Relaxed structures: amorphous Zn68Sn20Hf12 oxide

A learned potential made each cell by melting and quenching, and DFT then relaxed it at 0 K.

A cell of the glass, with its volume free (Hf5O58Sn9Zn30), relaxed in r2SCAN+rVV10:
102
Lattice="10.6922 0 0 0 10.6922 0 0 0 10.6922" pbc="T T T"
Zn 1.6 1.76 0.053
Zn 3.245 4.316 0.278
Zn 6.195 7.404 0.283
O 9.443 7.31 0.406
O 10.035 10.498 0.355
Zn 6.312 2.988 0.522
Zn 4.66 10.59 0.486
Zn 8.39 5.271 0.65
O 1.753 8.645 0.921
O 4.643 8.644 0.952
O 7.313 1.452 1.125
O 2.924 0.897 1.217
Sn 9.293 1.644 1.244
O 3.377 6.047 1.203
O 7.342 9.41 1.215
Zn 0.471 3.957 1.539
O 6.909 6.249 1.611
Zn 0.272 7.463 1.552
O 0.509 1.951 1.796
O 9.121 3.759 1.84
O 5.4 3.539 2.13
O 5.165 0.664 2.206
Zn 2.27 9.998 2.242
O 2.633 3.747 2.282
O 0.656 5.68 2.379
Sn 3.957 2.238 2.47
Hf 6.964 0.054 2.775
Zn 7.857 7.406 2.88
Zn 4.854 8.288 2.904
O 8.893 0.644 3.033
Zn 5.93 5.115 3.089
Sn 2.591 5.661 3.063
O 9.69 8.028 3.111
O 6.603 8.79 3.597
Zn 1.106 1.616 3.665
O 4.405 6.51 3.704
O 3.637 9.57 3.742
Zn 8.886 3.898 3.766
O 1.801 7.409 3.835
Zn 9.792 9.824 3.845
O 1.027 10.321 3.876
O 7.582 5.675 4.037
Zn 10.653 6.741 4.162
O 3.178 1.889 4.299
O 0.025 2.834 4.621
O 6.204 0.532 4.711
O 5.091 4.29 4.902
O 2.346 4.847 5.003
Hf 2.182 8.989 5.025
Zn 4.315 0.377 5.09
O 8.033 2.886 5.146
O 9.839 5.369 5.189
O 8.621 9.698 5.449
Zn 6.686 9.33 5.492
Sn 4.443 6.106 5.757
Zn 9.43 1.803 5.868
Zn 6.533 2.153 5.941
Sn 3.603 3.337 5.89
Sn 7.924 5.876 5.976
Sn 0.549 4.153 6.078
O 6.162 7.037 6.169
O 0.613 8.396 6.235
O 3.154 7.56 6.366
O 2.899 10.409 6.398
O 4.715 1.89 6.694
O 1.928 2.824 6.843
O 10.403 0.476 6.928
O 8.74 7.343 7.096
Sn 9.619 9.217 7.079
O 5.839 9.512 7.234
Zn 1.63 0.959 7.255
O 9.869 3.296 7.324
O 4.126 4.847 7.315
O 0.836 5.605 7.413
O 7.271 4.87 7.519
Sn 1.609 7.405 7.815
O 7.053 2.017 8.033
Zn 6.158 7.736 8.04
Zn 4.028 9.899 7.951
Zn 6.788 0.113 8.39
Zn 4.979 2.121 8.617
Hf 8.365 3.521 8.667
O 8.574 10.124 8.679
O 10.629 8.419 8.764
Zn 10.022 0.905 8.899
Zn 5.46 4.932 8.88
O 2.741 8.794 8.907
Zn 9.132 6.773 8.956
O 1.316 0.683 9.186
Zn 0.729 4.822 9.226
O 4.993 0.279 9.353
O 4.923 6.811 9.432
O 7.423 7.813 9.482
O 9.522 5.045 9.595
O 1.873 6.429 9.599
O 9.348 2.292 9.998
O 4.593 3.364 9.99
Zn 1.06 9.632 10.018
O 7.056 4.33 10.078
O 1.475 3.668 10.502
Hf 3.299 7.507 10.531
Hf 8.687 9.074 10.563

A cell of the glass, with its volume free (Hf5O57Sn9Zn29), relaxed in r2SCAN+rVV10:
100
Lattice="10.6594 0 0 0 10.6594 0 0 0 10.6594" pbc="T T T"
O 0.507 1.456 0.008
Zn 9.571 0.111 0.153
O 7.627 6.35 0.166
O 5.178 8.095 0.218
O 4.966 2.253 0.445
O 7.412 3.582 0.535
O 2.258 9.202 0.518
Zn 3.81 0.77 0.576
O 8.63 9.151 0.749
Sn 6.6 9.46 1.007
O 2.406 6.395 1.11
O 7.319 0.681 1.338
O 0.657 3.955 1.324
Zn 5.288 3.98 1.269
Hf 3.612 7.952 1.532
Sn 0.542 6.047 1.826
O 4.703 9.933 1.825
Sn 0.916 2.062 1.976
Zn 7.657 6.299 2.034
Zn 1.174 9.836 1.997
O 2.543 0.923 2.085
O 10.325 0.454 2.366
O 0.098 8.218 2.617
O 7.05 8.219 2.641
O 9.458 5.721 2.73
O 4.592 6.828 2.818
Zn 8.947 9.034 2.781
Zn 7.039 1.159 3.108
O 4.862 3.952 3.22
O 2.639 8.881 3.288
Zn 9.455 3.98 3.515
O 8.184 2.579 3.707
O 1.518 6.132 3.747
Hf 4.007 10.445 3.688
O 0.275 2.623 3.833
O 5.341 1.3 3.874
Zn 3.563 5.484 3.876
O 7.122 5.798 3.861
Zn 6.733 3.949 4.05
O 8.181 10.398 4.095
Sn 9.684 1.049 4.44
Hf 5.808 7.402 4.369
Sn 1.122 8.099 4.435
O 5.28 9.308 4.667
O 2.936 1.063 4.779
Zn 8.827 6.461 4.833
Sn 4.252 2.662 4.891
O 2.854 4.06 5.086
Zn 0.94 4.695 5.104
O 0.358 10.317 5.113
O 9.641 4.764 5.378
O 4.266 6.659 5.444
O 10.084 7.816 5.396
O 7.308 7.663 5.743
Zn 7.172 9.697 5.702
O 6.017 3.338 5.768
Zn 1.609 1.039 6.114
O 8.966 1.885 6.271
O 1.92 8.315 6.331
Zn 7.046 1.877 6.655
O 0.889 2.817 6.7
O 1.529 5.53 6.841
O 3.741 2.265 6.927
Zn 9.753 3.627 6.93
O 6.189 0.166 7.014
O 8.805 9.852 7.07
Sn 3.188 6.86 7.152
Hf 10.566 8.977 7.172
Sn 2.505 3.775 7.383
Zn 7.95 7.065 7.426
Zn 5.742 4.196 7.57
O 0.814 0.211 7.653
O 4.037 5.053 7.781
Zn 9.668 0.949 7.862
O 9.787 7.261 8.035
Zn 4.76 1.146 8.098
O 4.703 7.727 8.233
O 7.028 5.477 8.278
O 6.266 2.503 8.46
Zn 0.373 5.858 8.507
Zn 7.357 10.047 8.471
O 9.793 4.236 8.807
O 2.175 6.844 8.958
O 7.319 8.157 8.97
Zn 4.498 9.325 9.218
O 3.45 0.27 9.32
O 2.079 3.836 9.343
O 8.521 1.002 9.398
O 10.631 9.341 9.402
Zn 1.515 0.106 9.477
Sn 5.98 6.687 9.586
Zn 8.222 4.715 9.856
O 6.032 10.462 9.932
Zn 0.36 3.321 10.012
Zn 9.04 7.758 10.035
Zn 3.025 5.356 10.067
Zn 1.178 7.992 10.124
Hf 6.811 1.903 10.362
O 4.867 5.344 10.598
O 10.546 6.558 10.657

A cell of the glass, with its volume free (Hf6O58Sn8Zn30), relaxed in r2SCAN+rVV10:
102
Lattice="10.6384 0 0 0 10.6384 0 0 0 10.6384" pbc="T T T"
Zn 7.076 10.436 0.029
O 2.771 5.007 0.142
Zn 8.03 7.667 0.297
Zn 9.427 4.973 0.402
O 0.15 6.41 0.375
Zn 9.892 10.298 0.393
Zn 4.009 3.529 0.482
Zn 6.214 5.447 0.486
O 2.597 7.622 0.695
Zn 1.774 1.442 0.775
O 9.452 1.853 0.765
O 2.987 10.422 0.889
Zn 4.558 0.871 1.383
Hf 1.678 5.914 1.685
Zn 5.621 8.437 1.678
O 8.296 10.192 1.697
O 6.864 2.461 1.82
O 0.333 9.567 1.927
O 4.001 2.601 2.144
O 6.161 6.457 2.064
Sn 2.267 8.976 2.144
O 8.556 7.555 2.153
Sn 10.064 2.91 2.346
O 8.844 4.62 2.277
O 5.693 10.357 2.5
O 1.166 1.748 2.589
O 0.89 4.315 2.625
O 3.383 5.304 2.875
O 4.165 8.121 2.939
Sn 7.327 0.895 2.971
Zn 5.594 3.232 3.078
O 1.393 7.379 3.106
Hf 9.457 9.067 3.167
Zn 2.634 3.495 3.338
Hf 7.984 6.088 3.469
O 9.032 1.804 3.661
Sn 4.882 6.323 3.746
O 2.741 10.188 3.665
O 6.258 4.765 4.02
Zn 4.596 9.723 3.99
O 8.062 10.11 4.318
Sn 1.603 0.935 4.447
O 9.32 7.485 4.447
O 6.322 1.985 4.483
O 6.503 7.302 4.674
Zn 2.054 7.007 4.846
O 3.116 2.347 4.902
O 0.039 10.182 4.858
O 8.795 5.09 5.193
O 0.36 2.257 5.298
O 3.946 6.418 5.519
Hf 9.147 0.953 5.632
Zn 7.154 3.816 5.576
Zn 4.882 1.514 5.698
Zn 6.821 9.206 5.738
O 5.042 10.145 5.733
O 0.931 5.645 5.847
Sn 9.826 6.575 6.128
Zn 10.226 3.79 6.21
O 2.118 8.377 6.212
O 8.505 2.697 6.449
O 2.208 0.464 6.507
O 7.671 0.098 6.748
Zn 2.102 2.521 6.707
Zn 5.79 6.696 6.68
Zn 3.583 9.516 6.784
Sn 0.753 9.683 6.931
O 6.447 4.901 7.127
Zn 2.82 5.993 7.08
O 9.887 8.308 7.163
O 10.164 0.553 7.44
O 5.334 2.091 7.537
O 6.813 8.224 7.495
O 3.105 4.03 7.652
Zn 7.248 1.676 7.861
O 0.535 3.066 7.908
O 9.527 5.89 8.008
Zn 5.018 4.001 8.096
Zn 8.372 9.458 8.157
O 4.39 6.857 8.305
Zn 7.866 4.944 8.467
O 1.605 6.07 8.661
O 3.973 9.936 8.651
Zn 5.387 8.534 8.815
O 1.225 8.792 8.756
Zn 4.329 1.209 8.971
O 8.133 3.098 9.124
Sn 1.745 4.071 9.229
Hf 10.605 7.268 9.171
Hf 9.916 1.934 9.3
O 8.324 0.496 9.363
Zn 3.206 6.804 9.75
Zn 2.33 9.945 9.751
O 2.856 2.364 9.938
O 9.285 8.662 9.879
O 0.696 0.598 10.006
O 5.518 4.076 10.066
O 7.879 5.837 10.246
O 5.64 1.093 10.409
O 0.124 3.665 10.364
Zn 6.948 2.624 10.573
O 6.302 8.62 10.562

A cell of the glass, with its volume free (Hf5O58Sn9Zn30), relaxed in r2SCAN+rVV10:
102
Lattice="10.7218 0 0 0 10.7218 0 0 0 10.7218" pbc="T T T"
O 9.456 3.979 0.029
O 4.952 1.005 0.163
Zn 1.268 1.397 0.17
Zn 1.458 5.148 0.19
Zn 3.499 3.519 0.354
O 5.925 9.254 0.399
O 8.427 6.985 0.628
O 3.442 8.261 0.564
O 7.534 1.105 0.72
Zn 10.315 7.177 0.8
O 0.421 8.957 0.872
O 6.621 3.982 0.987
Zn 8.387 5.036 1.244
O 5.56 6.465 1.213
Sn 4.199 10.119 1.345
O 2.876 5.18 1.517
Zn 6.889 7.885 1.478
Zn 9.299 1.1 1.709
Hf 6.074 2.181 1.744
Zn 10.641 3.527 1.656
O 0.1 5.497 1.85
O 1.037 2.047 1.986
O 4.076 2.709 1.985
Sn 3.788 6.886 2.121
O 2.541 10.387 2.507
O 9.073 2.889 2.645
Zn 6.095 5.08 2.724
O 5.52 0.412 2.793
O 4.574 8.665 2.939
Hf 0.591 9.404 2.865
O 2.043 7.59 3.014
Zn 2.514 1.549 3.052
O 9.775 10.621 3.096
O 7.949 5.502 3.181
O 7.332 8.539 3.196
Zn 3.351 4.047 3.296
O 10.219 7.773 3.482
O 6.502 3.006 3.61
O 4.523 5.669 3.632
Sn 0.697 6.17 3.656
Zn 8.41 7.249 4.1
Sn 6.02 9.664 4.124
Sn 8.461 3.838 4.303
Zn 3.072 9.152 4.291
O 2.095 5.012 4.477
O 3.359 2.271 4.604
O 1.267 9.889 4.741
Zn 9.002 0.356 4.763
Zn 5.274 2.03 4.792
O 10.187 5.013 4.839
O 4.518 10.262 5.332
O 7.316 10.452 5.39
O 8.709 2.189 5.54
Zn 3.704 5.99 5.459
O 3.307 7.839 5.728
Zn 1.047 4.181 5.914
O 8.333 7.39 6.012
O 7.795 4.615 6.058
Zn 2.787 1.39 6.264
O 0.724 7.415 6.427
O 5.221 5.456 6.5
O 1.123 2.385 6.6
O 5.679 2.518 6.576
Sn 0.828 9.377 6.634
O 9.825 10.461 6.595
Zn 9.868 6.297 6.672
O 6.051 8.18 6.757
Zn 7.823 9.221 6.826
Zn 10.161 1.658 6.916
Sn 4.239 9.03 7.027
O 2.861 4.8 7.134
Sn 7.522 2.897 7.231
Hf 6.893 6.264 7.173
O 2.562 10.342 7.183
O 0.434 5.01 7.724
Hf 4.604 3.93 7.75
Zn 1.907 6.439 7.783
O 3.419 2.235 8.025
O 9.322 2.901 8.159
Zn 1.704 3.403 8.295
O 8.718 6.241 8.338
O 6.627 4.34 8.397
O 3.135 7.921 8.56
O 0.449 9.294 8.656
O 4.98 10.029 8.675
O 7.268 1.498 8.767
Zn 9.736 4.723 8.992
O 8.004 9.467 8.981
Zn 3.604 0.693 9.07
O 6.21 6.851 9.142
Zn 9.713 10.275 9.366
Zn 8.033 7.568 9.551
O 4.278 4.457 9.657
Zn 4.82 7.951 9.798
Sn 6.542 0.02 9.851
Zn 8.681 2.308 10.014
Hf 1.763 8.665 10.032
O 1.001 6.766 10.064
O 1.67 3.29 10.233
Zn 5.974 5.196 10.261
O 10.101 0.963 10.548
O 2.497 10.624 10.455

A cell of the glass, with its volume free (Hf5O58Sn9Zn30), relaxed in r2SCAN+rVV10:
102
Lattice="10.942 0 0 0 10.942 0 0 0 10.942" pbc="T T T"
O 4.491 6.85 0.013
Zn 8.234 5.067 0.219
O 7.572 7.087 0.243
Zn 5.857 2.468 0.344
Zn 0.897 6.194 0.408
O 2.637 9.555 0.447
Sn 10.585 3.364 0.543
O 8.137 10.086 0.522
O 4.094 3.455 0.59
O 10.351 7.776 0.553
Zn 5.067 5.126 0.754
O 5.174 9.969 1.037
Zn 4.04 8.341 1.131
O 9.174 1.967 1.183
Zn 1.786 0.763 1.313
O 0.133 10.693 1.258
O 9.618 4.798 1.647
O 6.316 1.536 1.988
O 0.961 2.657 1.979
Zn 2.881 3.113 1.977
Zn 7.175 6.953 2.105
Sn 6.776 10.434 2.113
O 1.108 6.591 2.256
O 5.71 5.784 2.515
Zn 10.313 7.548 2.474
Zn 8.044 2.189 2.727
O 3.036 1.278 2.871
Zn 10.163 10.786 2.913
O 3.8 8.086 3.032
O 6.89 8.595 3.118
O 3.11 4.527 3.233
O 8.257 0.115 3.41
O 8.786 6.773 3.353
Zn 1.801 8.17 3.371
Zn 4.844 1.623 3.502
Zn 1.26 5.161 3.596
Zn 9.341 4.847 3.674
Sn 4.146 6.138 3.674
O 0.131 9.043 3.668
Zn 1.475 1.947 3.957
O 5.673 10.821 4.017
O 8.359 3.274 4.237
Zn 4.669 9.224 4.345
O 10.859 0.903 4.413
O 2.259 6.7 4.565
O 10.928 4.416 4.752
Sn 7.859 7.824 4.841
O 5.382 2.788 4.913
Zn 9.611 2.099 5.312
Zn 10.835 10.056 5.322
O 2.146 2.993 5.417
Zn 3.857 3.769 5.371
Sn 7.195 10.745 5.402
O 4.434 5.715 5.59
O 6.227 8.755 5.729
O 8.852 9.402 5.675
Zn 7.032 3.161 5.781
O 7.965 6.176 5.831
O 3.488 9.042 5.901
O 7.99 1.376 6.189
Hf 2.814 6.942 6.468
Hf 0.811 3.925 6.649
O 1.111 7.998 6.961
O 10.286 2.57 7.095
O 5.95 10.922 7.125
O 0.221 10.639 7.154
O 10.334 5.253 7.42
O 2.014 5.407 7.378
Sn 4.844 9.22 7.413
Zn 1.858 9.672 7.462
O 7.468 3.92 7.59
Sn 8.464 5.798 7.698
Zn 9.78 9.377 7.769
O 4.166 7.411 7.956
O 1.827 2.752 8.141
Zn 0.474 1.342 8.208
Zn 0.429 6.672 8.31
O 3.328 10.261 8.446
Zn 8.964 2.93 8.535
O 6.807 6.308 8.643
O 9.494 7.401 8.624
O 8.038 9.442 8.642
Zn 5.978 4.532 8.842
Sn 6.908 0.085 8.918
O 4.068 4.518 9.066
O 8.443 1.231 9.371
Zn 3.308 6.347 9.408
O 5.562 9.381 9.372
O 10.414 9.814 9.748
Hf 2.734 3.245 9.836
O 1.579 7.169 9.823
O 5.526 1.119 9.912
O 9.459 4.203 9.937
Zn 5.983 7.5 9.861
O 0.093 1.794 10.121
Hf 8.86 8.38 10.308
Hf 3.993 10.668 10.331
O 2.84 1.325 10.622
Sn 9.698 0.472 10.848
O 6.562 4.208 10.775
O 1.352 4.367 10.762
Zn 0.937 8.954 10.777

A cell of the glass, with its volume free (Hf5O57Sn9Zn29), relaxed in r2SCAN+rVV10:
100
Lattice="10.617 0 0 0 10.617 0 0 0 10.617" pbc="T T T"
O 4.618 9.36 0.619
O 3.065 1.143 0.743
O 9.528 4.6 0.656
O 3.396 4.108 0.766
O 7.945 6.691 0.821
O 0.856 2.651 1.002
Zn 4.843 5.374 1.051
Zn 8.957 10.527 1.078
Zn 3.141 8.171 1.276
Sn 1.255 0.67 1.443
Zn 6.485 2.304 1.425
Hf 10.047 6.494 1.354
O 6.461 4.292 1.58
O 8.249 1.664 1.747
O 1.433 5.993 1.65
O 1.528 9.25 1.878
O 9.438 8.452 1.982
Zn 1.055 4.135 2.144
Zn 3.455 2.562 2.27
O 4.248 6.804 2.27
Zn 4.931 10.282 2.285
Zn 7.645 7.754 2.47
O 5.103 1.565 2.581
O 10.229 0.314 2.727
O 6.469 9.209 2.995
Zn 2.907 5.74 3.216
O 2.127 1.23 3.36
Zn 6.67 4.776 3.416
O 10.015 6.204 3.372
Sn 0.079 9.039 3.42
O 0.005 3.37 3.535
O 2.593 3.878 3.461
Sn 9.081 1.953 3.557
O 3.776 9.203 3.606
O 6.733 6.618 3.798
O 8.208 3.789 4.004
Sn 5.141 7.8 4.017
Zn 5.456 1.658 4.426
O 7.431 1.239 4.644
O 5.54 3.749 4.684
Zn 7.384 9.906 4.672
Zn 2.896 10.494 4.707
O 9.19 9.153 4.811
Hf 1.489 2.613 4.858
Hf 9.727 4.897 4.891
O 3.754 6.387 4.972
O 1.132 8.445 5.048
O 10.225 1.632 5.209
O 6.07 8.763 5.642
O 4.585 0.535 5.683
Zn 7.111 2.969 5.749
O 0.745 4.293 5.914
O 3.117 3.312 6.031
O 1.985 0.919 6.136
Sn 4.525 4.751 6.109
O 9.193 6.447 6.087
Zn 2.451 7.344 6.245
Sn 10.092 8.29 6.435
O 8.637 3.817 6.541
Zn 9.37 2.002 6.855
O 5.963 5.953 6.942
Zn 3.997 1.824 6.983
Zn 6.927 7.792 7.023
Zn 4.894 9.688 6.988
Zn 7.805 5.374 7.218
O 5.722 2.954 7.273
O 3.775 8.158 7.397
O 0.897 7.227 7.512
O 10.543 10.001 7.531
Zn 1.838 3.97 7.625
O 7.958 0.952 7.682
O 3.411 5.325 7.73
O 8.563 8.43 7.763
Sn 1.355 0.67 8.026
O 0.088 2.212 8.252
O 2.805 2.121 8.511
O 5.321 0.152 8.612
Zn 10.426 5.976 8.617
Sn 6.575 1.86 8.733
Sn 4.576 6.729 8.668
Zn 8.965 10.223 8.653
O 8.496 5.797 8.933
O 6.167 7.924 8.862
Zn 1.505 8.167 9.227
O 2.181 9.95 9.216
O 0.862 4.46 9.308
O 8.094 3.025 9.683
Zn 8.391 7.735 9.679
Zn 3.815 0.004 9.949
O 5.644 5.438 9.866
Zn 3.634 2.705 10.13
Hf 10.169 2.884 10.128
O 3.054 7.08 10.064
O 10.537 7.353 10.148
Zn 6.128 9.403 10.064
O 8.003 9.667 10.278
O 5.532 2.212 10.351
O 10.415 0.717 10.484
Hf 7.525 4.884 10.519
Zn 2.152 5.374 10.492
